Relaxed structures: P-4m2 Ga2AsP(100) [zincblende (110)] on Fm-3m LuN(100)

3 cells of Ga2AsP(100) on 6 of LuN(100), with [011] along [011]; the film is strained by +4.2% and −1.9% in the plane and −0.2% along its normal. The learned potential PET-MAD placed the film on the substrate, for up to three pairs of terminations. DFT then relaxed up to 6 Å on each side of the interface, with the rest of the substrate held and the rest of the film rigid, and the same atoms of each slab alone.

The interface (18 As, 36 Ga, 60 Lu, 60 N and 18 P atoms), relaxed in r2SCAN+rVV10:
192
Lattice="6.6692 0 0 0 10.0038 0 0 0 60.48" pbc="T T F"
N 0.001 0.001 7.51
N 3.335 0.001 7.51
Lu 1.668 1.668 7.51
Lu 5.003 1.668 7.51
N 0.001 3.335 7.51
N 3.335 3.335 7.51
Lu 1.668 5.002 7.51
Lu 5.003 5.002 7.51
N 0.001 6.67 7.51
N 3.335 6.67 7.51
Lu 1.668 8.337 7.51
Lu 5.003 8.337 7.51
N 1.667 1.67 9.791
N 5.002 1.67 9.791
Lu 0.002 3.334 9.81
Lu 3.336 3.334 9.81
N 1.667 5.004 9.791
N 5.002 5.004 9.791
Lu 0.002 6.668 9.81
Lu 3.336 6.668 9.81
N 1.667 8.339 9.791
N 5.002 8.339 9.791
Lu 0.002 10.003 9.81
Lu 3.336 10.003 9.81
N 0 0 12.151
N 3.335 0 12.151
Lu 1.667 1.667 12.151
Lu 5.002 1.667 12.151
N 0 3.335 12.151
N 3.335 3.335 12.151
Lu 1.667 5.002 12.151
Lu 5.002 5.002 12.151
N 0 6.669 12.151
N 3.335 6.669 12.151
Lu 1.667 8.336 12.151
Lu 5.002 8.336 12.151
Lu 0 0 14.509
Lu 3.335 0 14.509
N 1.667 1.667 14.509
N 5.002 1.667 14.509
Lu 0 3.335 14.509
Lu 3.335 3.335 14.509
N 1.667 5.002 14.509
N 5.002 5.002 14.509
Lu 0 6.669 14.509
Lu 3.335 6.669 14.509
N 1.667 8.336 14.509
N 5.002 8.336 14.509
N 0 0 16.867
N 3.335 0 16.867
Lu 1.667 1.667 16.867
Lu 5.002 1.667 16.867
N 0 3.335 16.867
N 3.335 3.335 16.867
Lu 1.667 5.002 16.867
Lu 5.002 5.002 16.867
N 0 6.669 16.867
N 3.335 6.669 16.867
Lu 1.667 8.336 16.867
Lu 5.002 8.336 16.867
Lu 0 0 19.225
Lu 3.335 0 19.225
N 1.667 1.667 19.225
N 5.002 1.667 19.225
Lu 0 3.335 19.225
Lu 3.335 3.335 19.225
N 1.667 5.002 19.225
N 5.002 5.002 19.225
Lu 0 6.669 19.225
Lu 3.335 6.669 19.225
N 1.667 8.336 19.225
N 5.002 8.336 19.225
N 0 0 21.583
N 3.335 0 21.583
Lu 1.667 1.667 21.583
Lu 5.002 1.667 21.583
N 0 3.335 21.583
N 3.335 3.335 21.583
Lu 1.667 5.002 21.583
Lu 5.002 5.002 21.583
N 0 6.669 21.583
N 3.335 6.669 21.583
Lu 1.667 8.336 21.583
Lu 5.002 8.336 21.583
Lu 0 0 23.941
Lu 3.335 0 23.941
N 1.667 1.667 23.941
N 5.002 1.667 23.941
Lu 0 3.335 23.941
Lu 3.335 3.335 23.941
N 1.667 5.002 23.941
N 5.002 5.002 23.941
Lu 0 6.669 23.941
Lu 3.335 6.669 23.941
N 1.667 8.336 23.941
N 5.002 8.336 23.941
Lu 1.647 1.665 26.298
Lu 5.005 1.681 26.29
N 3.35 3.343 26.295
N 6.645 3.325 26.262
Lu 1.671 5.018 26.282
Lu 5.008 4.993 26.284
N 0.029 6.689 26.312
N 3.308 6.688 26.315
Lu 1.673 8.348 26.266
Lu 4.995 8.344 26.314
N 0.006 9.996 26.345
N 3.313 9.985 26.303
N 1.684 1.658 28.527
N 4.951 1.701 28.548
N 1.644 4.955 28.468
N 5.036 8.245 28.497
Lu 3.339 0.076 28.628
Lu 0.02 3.341 28.623
Lu 3.297 3.349 28.575
N 5.022 5.029 28.583
Lu 6.658 6.646 28.604
Lu 6.596 0.031 28.701
Lu 3.402 6.613 28.675
N 1.651 8.437 28.967
Ga 2.032 8.537 30.958
P 4.307 9.621 31.236
P 2.089 6.192 31.277
P 6.524 2.923 31.368
Ga 4.457 1.894 31.58
Ga 6.66 5.213 31.668
As 0.908 9.6 33.014
As 3.076 3.028 33.211
As 5.272 6.375 33.226
Ga 5.27 8.864 33.226
Ga 0.868 2.057 33.284
Ga 3.013 5.502 33.301
Ga 1.978 8.768 35.089
Ga 4.233 2.068 35.163
P 6.426 2.955 35.18
Ga 6.444 5.396 35.171
P 1.948 6.331 35.213
P 4.189 9.647 35.177
Ga 0.815 2.131 37.113
As 3.082 2.98 37.114
Ga 3.038 5.465 37.113
As 5.306 6.314 37.114
Ga 5.261 8.8 37.113
As 0.859 9.649 37.114
Ga 4.227 2.093 39.066
P 6.42 2.983 39.065
Ga 6.45 5.428 39.066
P 1.974 6.318 39.065
Ga 2.004 8.762 39.066
P 4.197 9.652 39.065
Ga 0.815 2.131 41.018
As 3.082 2.98 41.019
Ga 3.038 5.465 41.018
As 5.306 6.314 41.019
Ga 5.261 8.8 41.018
As 0.859 9.649 41.019
Ga 4.227 2.093 42.972
P 6.42 2.983 42.97
Ga 6.45 5.428 42.972
P 1.974 6.318 42.97
Ga 2.004 8.762 42.972
P 4.197 9.652 42.97
Ga 0.815 2.131 44.923
As 3.082 2.98 44.924
Ga 3.038 5.465 44.923
As 5.306 6.314 44.924
Ga 5.261 8.8 44.923
As 0.859 9.649 44.924
Ga 4.227 2.093 46.877
P 6.42 2.983 46.876
Ga 6.45 5.428 46.877
P 1.974 6.318 46.876
Ga 2.004 8.762 46.877
P 4.197 9.652 46.876
Ga 0.839 2.134 48.802
Ga 3.062 5.469 48.802
Ga 5.285 8.803 48.802
As 3.117 2.973 48.853
As 5.34 6.308 48.853
As 0.894 9.642 48.853
P 6.423 2.99 50.752
P 1.977 6.324 50.752
P 4.2 9.659 50.752
Ga 4.228 2.1 50.883
Ga 6.452 5.434 50.883
Ga 2.005 8.769 50.883
Ga 1.161 1.901 52.276
Ga 3.384 5.235 52.276
Ga 5.607 8.57 52.276
As 3.231 2.91 52.996
As 5.454 6.245 52.996
As 1.008 9.579 52.996

The strained slab of P-4m2 Ga2AsP(100) [zincblende (110)] alone (18 As, 36 Ga and 18 P atoms), relaxed in r2SCAN+rVV10:
72
Lattice="6.6692 0 0 0 10.0038 0 0 0 35.84" pbc="T T F"
P 6.54 2.907 6.982
P 2.093 6.242 6.982
P 4.317 9.576 6.982
Ga 4.509 1.872 7.515
Ga 0.063 5.207 7.515
Ga 2.286 8.541 7.515
Ga 0.79 2.166 9.037
Ga 3.013 5.5 9.037
Ga 5.236 8.835 9.037
As 3.061 3.013 9.066
As 5.284 6.348 9.066
As 0.838 9.682 9.065
Ga 4.208 2.085 11.035
P 6.407 2.982 11.025
Ga 6.431 5.42 11.035
P 1.96 6.316 11.025
Ga 1.985 8.755 11.035
P 4.184 9.651 11.025
Ga 0.797 2.15 12.978
As 3.065 2.999 12.979
Ga 3.02 5.484 12.978
As 5.288 6.334 12.979
Ga 5.243 8.819 12.978
As 0.842 9.668 12.979
Ga 4.209 2.112 14.932
P 6.402 3.002 14.93
Ga 6.432 5.447 14.932
P 1.956 6.337 14.93
Ga 1.986 8.782 14.932
P 4.179 9.672 14.93
Ga 0.797 2.15 16.883
As 3.065 2.999 16.884
Ga 3.02 5.484 16.883
As 5.288 6.334 16.884
Ga 5.243 8.819 16.883
As 0.842 9.668 16.884
Ga 4.209 2.112 18.837
P 6.402 3.002 18.835
Ga 6.432 5.447 18.837
P 1.956 6.337 18.835
Ga 1.986 8.782 18.837
P 4.179 9.672 18.835
Ga 0.797 2.15 20.788
As 3.065 2.999 20.79
Ga 3.02 5.484 20.788
As 5.288 6.334 20.79
Ga 5.243 8.819 20.788
As 0.842 9.668 20.79
Ga 4.209 2.112 22.742
P 6.402 3.002 22.741
Ga 6.432 5.447 22.742
P 1.956 6.337 22.741
Ga 1.986 8.782 22.742
P 4.179 9.672 22.741
Ga 0.821 2.154 24.667
As 3.099 2.992 24.718
Ga 3.044 5.488 24.667
As 5.322 6.327 24.718
Ga 5.267 8.823 24.667
As 0.876 9.662 24.718
P 6.406 3.009 26.617
P 1.959 6.344 26.617
P 4.183 9.678 26.617
Ga 4.211 2.119 26.748
Ga 6.434 5.454 26.748
Ga 1.988 8.788 26.748
Ga 1.143 1.92 28.142
Ga 3.366 5.254 28.142
Ga 5.589 8.589 28.142
As 3.213 2.929 28.861
As 5.436 6.264 28.861
As 0.99 9.598 28.861

The interface (18 As, 36 Ga, 60 Lu, 60 N and 18 P atoms), relaxed in r2SCAN+rVV10:
192
Lattice="6.6692 0 0 0 10.0038 0 0 0 60.48" pbc="T T F"
N 0.001 0.001 7.341
N 3.335 0.001 7.341
Lu 1.668 1.668 7.341
Lu 5.003 1.668 7.341
N 0.001 3.335 7.341
N 3.335 3.335 7.341
Lu 1.668 5.002 7.341
Lu 5.003 5.002 7.341
N 0.001 6.67 7.341
N 3.335 6.67 7.341
Lu 1.668 8.337 7.341
Lu 5.003 8.337 7.341
N 1.667 1.67 9.622
N 5.002 1.67 9.622
Lu 0.002 3.334 9.641
Lu 3.336 3.334 9.641
N 1.667 5.004 9.622
N 5.002 5.004 9.622
Lu 0.002 6.668 9.641
Lu 3.336 6.668 9.641
N 1.667 8.339 9.622
N 5.002 8.339 9.622
Lu 0.002 10.003 9.641
Lu 3.336 10.003 9.641
N 0 0 11.982
N 3.335 0 11.982
Lu 1.667 1.667 11.982
Lu 5.002 1.667 11.982
N 0 3.335 11.982
N 3.335 3.335 11.982
Lu 1.667 5.002 11.982
Lu 5.002 5.002 11.982
N 0 6.669 11.982
N 3.335 6.669 11.982
Lu 1.667 8.336 11.982
Lu 5.002 8.336 11.982
Lu 0 0 14.34
Lu 3.335 0 14.34
N 1.667 1.667 14.34
N 5.002 1.667 14.34
Lu 0 3.335 14.34
Lu 3.335 3.335 14.34
N 1.667 5.002 14.34
N 5.002 5.002 14.34
Lu 0 6.669 14.34
Lu 3.335 6.669 14.34
N 1.667 8.336 14.34
N 5.002 8.336 14.34
N 0 0 16.698
N 3.335 0 16.698
Lu 1.667 1.667 16.698
Lu 5.002 1.667 16.698
N 0 3.335 16.698
N 3.335 3.335 16.698
Lu 1.667 5.002 16.698
Lu 5.002 5.002 16.698
N 0 6.669 16.698
N 3.335 6.669 16.698
Lu 1.667 8.336 16.698
Lu 5.002 8.336 16.698
Lu 0 0 19.055
Lu 3.335 0 19.055
N 1.667 1.667 19.055
N 5.002 1.667 19.055
Lu 0 3.335 19.055
Lu 3.335 3.335 19.055
N 1.667 5.002 19.055
N 5.002 5.002 19.055
Lu 0 6.669 19.055
Lu 3.335 6.669 19.055
N 1.667 8.336 19.055
N 5.002 8.336 19.055
N 0 0 21.413
N 3.335 0 21.413
Lu 1.667 1.667 21.413
Lu 5.002 1.667 21.413
N 0 3.335 21.413
N 3.335 3.335 21.413
Lu 1.667 5.002 21.413
Lu 5.002 5.002 21.413
N 0 6.669 21.413
N 3.335 6.669 21.413
Lu 1.667 8.336 21.413
Lu 5.002 8.336 21.413
Lu 0 0 23.771
Lu 3.335 0 23.771
N 1.667 1.667 23.771
N 5.002 1.667 23.771
Lu 0 3.335 23.771
Lu 3.335 3.335 23.771
N 1.667 5.002 23.771
N 5.002 5.002 23.771
Lu 0 6.669 23.771
Lu 3.335 6.669 23.771
N 1.667 8.336 23.771
N 5.002 8.336 23.771
N 3.338 0.005 26.137
N 6.667 0.005 26.118
Lu 1.664 1.673 26.125
Lu 5.008 1.67 26.126
N 0.002 3.337 26.138
N 3.33 3.342 26.139
Lu 1.675 5.004 26.128
Lu 4.992 5.003 26.128
N 0 6.674 26.14
N 3.333 6.67 26.123
Lu 1.665 8.337 26.121
Lu 5.005 8.341 26.12
Lu 3.336 0.007 28.402
N 1.673 1.651 28.369
N 4.997 1.7 28.412
Lu 6.668 3.343 28.427
N 1.655 5.045 28.405
N 5.011 4.986 28.385
Lu 3.336 6.684 28.448
Lu 6.656 6.677 28.419
N 1.671 8.343 28.395
N 4.997 8.354 28.368
Lu 3.337 3.329 28.467
Lu 0.018 9.999 28.456
As 1.743 3.456 31.287
As 6.136 0.118 31.394
As 3.973 6.798 31.392
Ga 6.296 2.465 31.966
Ga 1.863 5.787 31.976
Ga 4.055 9.121 32.049
Ga 2.683 2.603 33.427
P 4.906 3.5 33.533
Ga 4.951 5.921 33.465
P 0.471 6.834 33.544
Ga 0.489 9.26 33.458
P 2.672 0.177 33.578
As 6.048 0.165 35.46
Ga 5.989 2.66 35.499
As 1.602 3.502 35.453
Ga 1.549 5.994 35.503
As 3.829 6.832 35.458
Ga 3.775 9.325 35.517
P 2.693 0.167 37.436
Ga 2.723 2.612 37.438
P 4.916 3.502 37.436
Ga 4.946 5.947 37.438
P 0.47 6.837 37.436
Ga 0.5 9.281 37.438
As 6.025 0.164 39.39
Ga 5.98 2.65 39.389
As 1.579 3.499 39.39
Ga 1.534 5.984 39.389
As 3.802 6.833 39.39
Ga 3.757 9.319 39.389
P 2.693 0.167 41.341
Ga 2.723 2.612 41.343
P 4.916 3.502 41.341
Ga 4.946 5.947 41.343
P 0.47 6.837 41.341
Ga 0.5 9.281 41.343
As 6.025 0.164 43.295
Ga 5.98 2.65 43.294
As 1.579 3.499 43.295
Ga 1.534 5.984 43.294
As 3.802 6.833 43.295
Ga 3.757 9.319 43.294
P 2.693 0.167 45.246
Ga 2.723 2.612 45.248
P 4.916 3.502 45.246
Ga 4.946 5.947 45.248
P 0.47 6.837 45.246
Ga 0.5 9.281 45.248
As 6.025 0.164 47.201
Ga 5.98 2.65 47.199
As 1.579 3.499 47.201
Ga 1.534 5.984 47.199
As 3.802 6.833 47.201
Ga 3.757 9.319 47.199
P 2.7 0.148 49.15
Ga 2.722 2.59 49.143
P 4.924 3.483 49.15
Ga 4.945 5.924 49.143
P 0.477 6.817 49.15
Ga 0.499 9.259 49.143
As 6.026 0.174 51.112
Ga 5.983 2.666 51.141
As 1.58 3.509 51.112
Ga 1.537 6 51.141
As 3.803 6.843 51.112
Ga 3.76 9.335 51.141
Ga 3.017 2.366 52.67
Ga 5.24 5.7 52.67
Ga 0.794 9.035 52.67
P 2.829 0.068 53.199
P 5.052 3.402 53.199
P 0.606 6.737 53.199

The strained slab of P-4m2 Ga2AsP(100) [zincblende (110)] alone (18 As, 36 Ga and 18 P atoms), relaxed in r2SCAN+rVV10:
72
Lattice="6.6692 0 0 0 10.0038 0 0 0 35.84" pbc="T T F"
As 6.181 0.118 6.98
As 1.734 3.453 6.98
As 3.958 6.787 6.98
Ga 6.337 2.444 7.709
Ga 1.891 5.778 7.709
Ga 4.114 9.113 7.709
Ga 2.726 2.631 9.09
Ga 4.949 5.965 9.09
Ga 0.503 9.3 9.09
P 2.701 0.194 9.22
P 4.924 3.528 9.22
P 0.478 6.862 9.22
As 6.062 0.18 11.115
As 1.616 3.514 11.116
As 3.839 6.849 11.116
Ga 6.005 2.675 11.174
Ga 1.559 6.009 11.174
Ga 3.782 9.344 11.174
P 2.702 0.186 13.098
Ga 2.731 2.63 13.099
P 4.925 3.52 13.098
Ga 4.955 5.965 13.099
P 0.478 6.855 13.098
Ga 0.508 9.3 13.099
As 6.033 0.182 15.052
Ga 5.988 2.668 15.051
As 1.587 3.517 15.052
Ga 1.542 6.002 15.051
As 3.81 6.852 15.052
Ga 3.765 9.337 15.051
P 2.702 0.186 17.003
Ga 2.731 2.63 17.005
P 4.925 3.52 17.003
Ga 4.955 5.965 17.005
P 0.478 6.855 17.003
Ga 0.508 9.3 17.005
As 6.033 0.182 18.957
Ga 5.988 2.668 18.956
As 1.587 3.517 18.957
Ga 1.542 6.002 18.956
As 3.81 6.852 18.957
Ga 3.765 9.337 18.956
P 2.702 0.186 20.908
Ga 2.731 2.63 20.91
P 4.925 3.52 20.908
Ga 4.955 5.965 20.91
P 0.478 6.855 20.908
Ga 0.508 9.3 20.91
As 6.033 0.182 22.862
Ga 5.988 2.668 22.861
As 1.587 3.517 22.862
Ga 1.542 6.002 22.861
As 3.81 6.852 22.862
Ga 3.765 9.337 22.861
P 2.709 0.166 24.812
Ga 2.73 2.608 24.805
P 4.932 3.501 24.812
Ga 4.953 5.943 24.805
P 0.486 6.836 24.812
Ga 0.507 9.277 24.805
As 6.034 0.192 26.774
Ga 5.991 2.684 26.803
As 1.588 3.527 26.774
Ga 1.545 6.018 26.803
As 3.811 6.862 26.774
Ga 3.768 9.353 26.803
Ga 3.025 2.384 28.332
Ga 5.248 5.719 28.332
Ga 0.802 9.053 28.332
P 2.837 0.086 28.861
P 5.06 3.42 28.861
P 0.614 6.755 28.861
